Relaxed structures from a DFT study of interstitial F in amorphous InGaZnO4

They can include metastable forms and reference structures, such as a clean host or a free molecule. Learned potentials proposed many of the starting structures, and made any amorphous part.

A periodic cell (FGa24In24O96Zn24, charge -1), relaxed in r2SCAN:
169
Lattice="12.9591 0 0 0 12.9591 0 0 0 12.9591" pbc="T T T"
Ga 9.086 12.251 0.025
O 7.526 0.382 0.16
Zn 1.196 10.144 0.195
O 10.362 0.561 0.326
O 3.309 5.74 0.287
In 5.338 6.175 0.388
Zn 11.302 9.745 0.531
In 10.236 2.612 0.593
Zn 11.964 12.595 0.733
Zn 8.755 8.293 0.756
In 12.006 6.869 0.966
O 0.473 0.9 1.059
O 9.638 4.495 1.248
O 7.66 6.78 1.192
O 2.775 9.648 1.176
O 12.652 10.886 1.326
O 6.615 2.545 1.5
In 2.484 4.276 1.574
O 10.453 8.287 1.558
In 4.341 11.014 1.566
O 3.482 12.897 1.628
O 6.076 9.578 1.675
O 8.915 11.421 1.783
Ga 7.056 0.812 1.901
O 3.959 2.907 2.035
Zn 1.632 12.617 2.097
O 0.809 6.963 2.226
O 5.561 5.345 2.25
O 0.598 3.884 2.42
Ga 7.322 10.794 2.375
O 6.146 12.259 2.474
O 10.902 2.486 2.622
Ga 5.59 3.542 2.664
In 2.239 8.341 2.653
Ga 3.639 1.317 2.851
O 11.476 5.977 2.948
In 12.825 1.9 3.044
Ga 7.648 6.298 2.986
O 8.46 0.995 3.083
O 4.114 7.662 3.051
Zn 9.91 12.615 3.116
O 11.786 12.652 3.109
Ga 12.543 10.96 3.239
In 10.154 4.319 3.301
Ga 0.362 5.507 3.269
O 1.411 11.182 3.349
O 1.899 1.225 3.503
O 2.81 5.196 3.54
O 8.102 4.61 3.634
Zn 10.616 7.867 3.62
Ga 4.554 5.983 3.832
O 4.196 10.683 3.8
In 5.468 8.987 3.915
O 11.85 9.436 3.974
O 7.357 9.949 3.973
O 5.049 1.307 4.068
O 6.315 6.952 4.12
O 8.806 7.314 4.135
Zn 5.101 12.325 4.443
O 5.351 4.1 4.458
O 1.918 8.85 4.67
Ga 2.434 10.797 4.911
In 8.05 1.007 5.05
O 12.902 1.74 5.145
O 0.504 5.445 5.094
O 9.468 12.079 5.116
Zn 7.165 4.459 5.293
O 10.794 4.104 5.358
O 3.062 12.59 5.393
Ga 1.716 1.16 5.462
Ga 7.478 7.645 5.545
Zn 8.192 10.667 5.489
In 2.403 4.723 5.61
O 11.291 7.252 5.584
O 4.016 6.246 5.717
O 6.734 12.393 5.688
In 12.875 8.945 5.778
In 4.873 2.517 5.908
O 2.769 2.685 5.86
Ga 11.815 5.502 5.933
O 7.072 2.604 6.014
O 5.951 8.715 6.041
O 0.667 10.927 5.963
Zn 11.428 2.384 6.198
In 3.022 8.052 6.351
O 9.564 1.446 6.529
O 7.111 6 6.549
O 8.652 8.938 6.459
O 3.405 10.126 6.579
Ga 9.969 12.565 6.836
Ga 10.231 8.012 6.904
O 1.133 7.911 7.162
O 1.385 0.388 7.259
Ga 5.349 6.002 7.343
O 11.369 9.396 7.279
O 4.788 0.963 7.407
Ga 0.185 11.879 7.414
In 3.379 12.108 7.448
O 4.852 4.178 7.492
Ga 6.359 12.743 7.463
Zn 8.164 2.398 7.664
O 2.1 5.074 7.714
O 12.159 5.512 7.726
O 11.538 12.712 7.691
O 8.705 11.714 7.923
O 12.163 2.526 8.031
O 4.288 7.441 8.005
In 5.349 9.402 7.982
O 9.618 6.852 8.165
O 5.317 11.452 8.156
Zn 8.587 9.787 8.341
Zn 8.094 5.688 8.421
O 7.168 0.953 8.623
In 0.827 6.538 8.646
Ga 3.389 4.204 8.659
O 8.418 3.828 8.828
Zn 1.814 1.322 8.908
Ga 12.144 4.091 8.86
O 6.267 6.091 9.129
Zn 11.857 9.555 9.147
O 0.158 11.008 9.087
Zn 11.673 1.059 9.215
O 7.047 9.084 9.192
O 3.175 2.533 9.34
O 2.586 12.362 9.393
In 5.095 1.581 9.489
Zn 8.588 12.947 9.587
O 9.892 1.407 9.839
O 12.282 7.7 9.813
O 9.921 9.294 9.831
O 4.124 9.462 9.779
O 10.789 4.453 10.114
O 0.434 4.65 10.144
In 10.324 7.006 10.147
In 4.009 7.431 10.137
Ga 9.396 3.154 10.227
O 3.889 5.189 10.2
O 0.459 0.945 10.332
Zn 5.939 4.688 10.42
O 1.978 7.058 10.418
Zn 7.042 7.617 10.426
Ga 0.912 11.979 10.468
O 6.087 2.822 10.724
O 5.021 12.958 10.741
O 8.469 6.385 10.781
In 3.847 11.242 10.767
O 8.18 11.803 11.102
Ga 8.966 10.103 11.171
Zn 0.469 7.653 11.43
In 2.194 5.106 11.538
Ga 12.02 4.804 11.622
O 1.966 11.17 11.729
F 12.404 11.986 11.706
O 5.412 7.595 11.77
Zn 6.37 12.41 11.894
O 8.808 3.219 11.971
In 0.654 1.954 12.226
O 10.77 6.2 12.203
O 7.892 8.973 12.154
O 11.891 3.101 12.328
O 6.561 4.869 12.329
O 10.108 10.751 12.446
Zn 6.823 2.851 12.496
O 0.361 5.838 12.514
O 5.126 10.955 12.497
O 2.097 3.313 12.593
In 8.638 5.384 12.641
Zn 5.996 9.255 12.652
O 12.828 8.658 12.863

A periodic cell (FGa24In24O96Zn24, charge -1), relaxed in HSE06:
169
Lattice="12.9591 0 0 0 12.9591 0 0 0 12.9591" pbc="T T T"
Ga 9.076 12.259 0.032
O 7.51 0.382 0.164
Zn 1.202 10.132 0.192
O 10.349 0.566 0.339
O 3.312 5.717 0.266
In 5.331 6.144 0.36
Zn 11.323 9.749 0.517
In 10.254 2.611 0.582
Zn 8.768 8.286 0.751
Zn 11.953 12.605 0.791
In 12.025 6.879 0.953
O 0.469 0.915 1.071
O 9.63 4.469 1.238
O 7.689 6.769 1.195
O 2.761 9.655 1.213
O 12.668 10.878 1.333
O 6.607 2.549 1.507
O 10.476 8.284 1.541
In 2.493 4.276 1.562
In 4.326 11.012 1.576
O 3.473 12.888 1.644
O 6.052 9.597 1.685
O 8.88 11.428 1.785
Ga 7.062 0.822 1.905
O 3.952 2.902 2.021
Zn 1.625 12.628 2.123
O 5.538 5.356 2.231
O 0.816 6.974 2.226
O 0.622 3.894 2.414
Ga 7.291 10.812 2.381
O 6.134 12.282 2.477
O 10.934 2.506 2.602
Ga 5.571 3.556 2.645
In 2.24 8.341 2.676
Ga 3.636 1.321 2.848
O 11.487 5.972 2.922
In 12.844 1.93 3.047
Ga 7.672 6.326 2.991
O 8.45 0.998 3.102
O 4.104 7.681 3.094
Zn 9.886 12.594 3.131
O 11.763 12.629 3.084
Ga 12.54 10.952 3.24
In 10.171 4.319 3.282
Ga 0.37 5.513 3.256
O 1.393 11.203 3.381
O 1.903 1.239 3.507
O 2.825 5.193 3.533
O 8.143 4.653 3.643
Zn 10.629 7.87 3.613
Ga 4.557 5.994 3.828
O 4.194 10.689 3.808
In 5.46 8.998 3.935
O 11.854 9.439 3.995
O 7.329 9.976 3.979
O 5.021 1.312 4.079
O 6.318 6.957 4.108
O 8.801 7.363 4.129
O 5.358 4.101 4.44
Zn 5.105 12.33 4.44
O 1.91 8.854 4.678
Ga 2.426 10.797 4.923
In 8.046 1.008 5.06
O 12.908 1.73 5.134
O 0.517 5.439 5.076
O 9.468 12.07 5.126
O 10.822 4.103 5.332
Zn 7.165 4.458 5.271
O 3.048 12.588 5.412
Ga 1.723 1.167 5.468
Ga 7.473 7.648 5.543
Zn 8.216 10.644 5.485
In 2.412 4.733 5.601
O 11.291 7.239 5.582
O 4.008 6.257 5.716
O 6.735 12.421 5.692
O 2.775 2.701 5.848
In 12.876 8.952 5.792
In 4.871 2.522 5.902
Ga 11.833 5.497 5.919
O 7.066 2.605 6.008
O 5.956 8.715 6.044
O 0.674 10.914 5.999
Zn 11.437 2.385 6.194
In 3.018 8.054 6.353
O 9.554 1.438 6.522
O 7.109 6.004 6.538
O 8.659 8.923 6.468
O 3.396 10.117 6.579
Ga 9.966 12.566 6.839
Ga 10.235 7.989 6.903
O 1.137 7.896 7.152
O 1.385 0.398 7.266
Ga 5.354 6.007 7.343
O 11.371 9.366 7.284
O 4.778 0.977 7.414
Ga 0.188 11.893 7.424
In 3.371 12.096 7.447
O 4.847 4.191 7.478
Ga 6.329 12.761 7.453
Zn 8.149 2.386 7.666
O 2.103 5.074 7.704
O 12.172 5.507 7.711
O 11.543 12.725 7.673
O 8.737 11.701 7.937
O 12.148 2.538 8.035
O 4.299 7.444 8.005
In 5.356 9.399 7.985
O 5.306 11.444 8.11
O 9.621 6.851 8.181
Zn 8.1 5.674 8.397
Zn 8.597 9.775 8.351
O 7.161 0.938 8.62
Ga 3.391 4.204 8.647
In 0.829 6.531 8.634
O 8.43 3.819 8.823
Zn 1.827 1.308 8.928
Ga 12.141 4.101 8.857
O 6.284 6.079 9.123
Zn 11.851 9.55 9.147
O 0.133 11.026 9.098
Zn 11.671 1.063 9.207
O 7.044 9.078 9.185
O 3.187 2.535 9.328
O 2.582 12.341 9.384
In 5.084 1.567 9.5
Zn 8.588 12.935 9.583
O 9.89 1.403 9.838
O 12.274 7.686 9.803
O 4.138 9.458 9.781
O 9.917 9.292 9.857
O 10.795 4.444 10.114
O 0.432 4.659 10.137
In 3.999 7.434 10.13
Ga 9.405 3.149 10.221
O 3.882 5.192 10.188
In 10.321 7.013 10.158
O 0.47 0.942 10.352
Zn 5.931 4.678 10.415
O 1.98 7.051 10.398
Zn 7.039 7.609 10.422
Ga 0.903 11.976 10.478
O 6.064 2.811 10.725
O 5.024 12.926 10.716
O 8.483 6.412 10.822
In 3.836 11.229 10.766
O 8.182 11.804 11.116
Ga 8.966 10.108 11.193
Zn 0.459 7.629 11.412
In 2.193 5.099 11.525
Ga 12.026 4.803 11.618
O 1.966 11.149 11.713
F 12.413 11.997 11.732
O 5.396 7.584 11.77
Zn 6.359 12.389 11.901
O 8.817 3.218 11.962
In 0.651 1.951 12.239
O 10.789 6.193 12.202
O 7.883 8.992 12.172
O 11.9 3.102 12.324
O 6.573 4.865 12.32
Zn 6.838 2.845 12.489
O 0.371 5.835 12.507
O 10.1 10.755 12.466
O 5.1 10.948 12.503
O 2.083 3.315 12.58
In 8.645 5.374 12.646
Zn 5.985 9.25 12.662
O 12.838 8.652 12.843
